Relaxed surfaces of In4SbAs3 (P-43m)

Miller indices refer to the conventional cell with roughly a = 6.3 Å. A slab's termination, or an adsorbate's site, needn't be the most stable one. Unless it was free, the lattice is the bulk crystal's, which may come from another functional.

A (110) slab (6 As, 8 In and 2 Sb atoms), relaxed in RPBE with the first 8 atoms held:
16
Lattice="6.3725 0 0 0 9.0121 0 0 0 21.1701" pbc="T T F"
Sb 0 0 9.494
In 4.729 2.324 9.494
As 0 4.506 9.494
In 4.729 6.688 9.494
As 3.186 2.253 11.747
In 1.643 4.506 11.676
As 3.186 6.759 11.747
In 1.643 0 11.818
As 3.449 2.31 7.081
As 3.449 6.702 7.081
In 2.215 0 7.7
In 2.051 4.506 7.757
In 5.257 2.208 13.442
In 5.257 6.805 13.442
As 0.207 0 14.145
Sb 0.322 4.506 14.304

A (110) slab (6 As, 8 In and 2 Sb atoms), relaxed in RPBE with the first 8 atoms held:
16
Lattice="6.3725 0 0 0 9.0121 0 0 0 21.1701" pbc="T T F"
As 3.449 2.31 5.831
As 3.449 6.702 5.831
In 2.215 0 6.45
In 2.051 4.506 6.507
Sb 0 0 8.244
In 4.729 2.324 8.244
As 0 4.506 8.244
In 4.729 6.688 8.244
As 3.155 2.268 10.478
As 3.155 6.744 10.478
In 1.549 4.506 10.572
In 1.614 0 10.662
In 5.184 2.198 12.216
In 5.184 6.814 12.216
As 0.145 0 12.955
Sb 0.211 4.506 13.158

A (110) slab with C added as an adsorbate (6 As, 1 C, 8 In and 2 Sb atoms), relaxed in RPBE with the first 8 atoms held:
17
Lattice="6.3725 0 0 0 9.0121 0 0 0 21.1701" pbc="T T F"
Sb 0.322 4.506 5.616
As 0.207 0 5.775
In 5.257 2.208 6.478
In 5.257 6.805 6.478
In 1.643 0 8.102
As 3.186 2.253 8.173
In 1.643 4.506 8.244
As 3.186 6.759 8.173
In 4.774 6.673 10.404
Sb 0.028 0.025 10.487
As 0.006 4.502 10.453
In 4.596 2.368 10.562
In 2.379 8.777 12.075
C 3.158 1.856 12.212
In 1.762 4.861 12.507
As 3.652 6.658 12.899
As 2.073 2.413 13.563

A (110) slab with C added as an adsorbate (6 As, 1 C, 8 In and 2 Sb atoms), relaxed in RPBE with the first 8 atoms held:
17
Lattice="6.3725 0 0 0 9.0121 0 0 0 21.1701" pbc="T T F"
As 3.449 2.31 5.831
As 3.449 6.702 5.831
In 2.215 0 6.45
In 2.051 4.506 6.507
Sb 0 0 8.244
In 4.729 2.324 8.244
As 0 4.506 8.244
In 4.729 6.688 8.244
As 3.19 2.286 10.518
In 1.602 4.499 10.507
As 3.159 6.754 10.463
In 1.542 0.058 10.723
In 5.314 6.568 12.034
C 6.357 8.559 12.24
In 4.926 2.549 12.573
Sb 0.454 4.52 13.197
As 5.161 0.058 13.526

A (110) slab with N added as an adsorbate (6 As, 8 In, 1 N and 2 Sb atoms), relaxed in RPBE with the first 8 atoms held:
17
Lattice="6.3725 0 0 0 9.0121 0 0 0 21.1701" pbc="T T F"
As 3.449 2.31 5.831
As 3.449 6.702 5.831
In 2.215 0 6.45
In 2.051 4.506 6.507
Sb 0 0 8.244
In 4.729 2.324 8.244
As 0 4.506 8.244
In 4.729 6.688 8.244
As 3.183 2.295 10.463
As 3.168 6.721 10.527
In 1.663 0.018 10.621
In 1.534 4.508 10.555
N 0.23 0.61 12.124
In 5.148 2.337 12.265
In 4.933 6.575 12.575
Sb 0.355 4.459 13.218
As 5.708 9.001 13.591

A (320) slab (18 As, 24 In and 6 Sb atoms), relaxed in r2SCAN+rVV10 with the first 20 atoms held:
48
Lattice="6.1948 0 0 0 22.3356 0 0 0 25.9232" pbc="T T F"
In 4.595 5.654 11.05
In 1.6 16.738 11.106
As 0 7.732 11.465
As 3.097 18.899 11.465
In 1.6 21.061 11.824
In 4.595 9.809 11.881
As 3.097 0.859 12.324
Sb 0 12.027 12.324
In 1.6 2.993 12.824
In 4.595 14.245 12.768
As 3.097 5.154 13.183
As 0 16.322 13.183
In 1.6 7.316 13.542
In 4.595 18.399 13.599
As 3.097 9.45 14.042
Sb 0 20.617 14.042
In 4.595 0.5 14.486
In 1.6 11.583 14.543
As 0 2.577 14.902
As 3.097 13.745 14.902
As 2.537 19.277 7.571
As 3.255 1.561 7.842
In 1.874 21.688 8.299
Sb 0.669 17.528 8.487
As 3.355 6.078 8.735
In 2.179 3.724 8.854
In 4.645 19.138 9.268
As 3.354 10.289 9.581
In 2.001 8.06 9.795
As 6.006 21.415 9.876
In 4.564 1.217 10.116
As 3.337 14.761 10.514
Sb 0.008 3.439 10.573
In 2.196 12.429 10.614
In 4.921 4.874 15.018
In 1.508 15.858 15.34
In 5.109 9.191 15.684
As 3.104 18.006 15.78
Sb 0.34 6.824 16.121
In 1.663 20.184 16.235
In 2.337 3.201 16.29
In 5.072 13.326 16.529
As 2.916 0.261 16.628
As 0.238 11.124 16.804
In 5.098 17.611 17.395
In 4.793 21.286 17.631
Sb 0.32 15.304 17.893
As 0.257 19.647 18.506

A (311) slab (18 As, 24 In and 6 Sb atoms), relaxed in r2SCAN+rVV10 with the first 16 atoms held:
48
Lattice="8.7607 0 0 4.3804 14.528 0 0 0 24.2226" pbc="T T F"
As 2.19 5.943 10.906
As 6.571 5.943 10.906
As 4.38 13.207 10.906
Sb 8.761 13.207 10.906
In 6.642 8.563 11.327
In 10.879 8.563 11.327
In 8.761 1.277 11.449
In 4.38 1.407 11.388
As 2.19 1.981 12.773
As 6.571 1.981 12.773
Sb 4.38 9.245 12.773
As 8.761 9.245 12.773
In 2.262 4.601 13.194
In 6.499 4.601 13.194
In 8.761 11.843 13.317
In 4.38 11.973 13.256
Sb 5.373 6.485 6.886
As 7.527 13.742 7.028
As 8.058 6.577 7.082
As 10.022 13.718 7.053
In 2.453 1.479 8.074
In 6.342 1.455 8.093
In 4.488 8.843 8.075
In 8.619 8.9 8.084
Sb 8.777 2.597 8.877
As 10.948 9.857 8.929
As 4.397 2.847 9.122
As 6.541 10.099 9.101
In 10.976 12.582 9.377
In 6.531 12.749 9.383
In 4.425 5.52 9.455
In 8.712 5.452 9.458
As 4.387 5.263 14.604
Sb 8.724 5.399 14.636
As 6.593 12.562 14.598
As 10.934 12.661 14.57
In 2.226 0.621 15.179
In 6.676 0.79 15.174
In 8.759 8.186 15.245
In 4.344 7.842 15.324
In 11.694 10.855 16.323
In 9.528 3.43 16.439
In 5.756 10.803 16.395
In 3.601 3.539 16.469
As 8.813 0.974 16.672
As 6.586 8.389 16.723
As 10.903 8.44 16.747
Sb 4.489 0.97 16.901
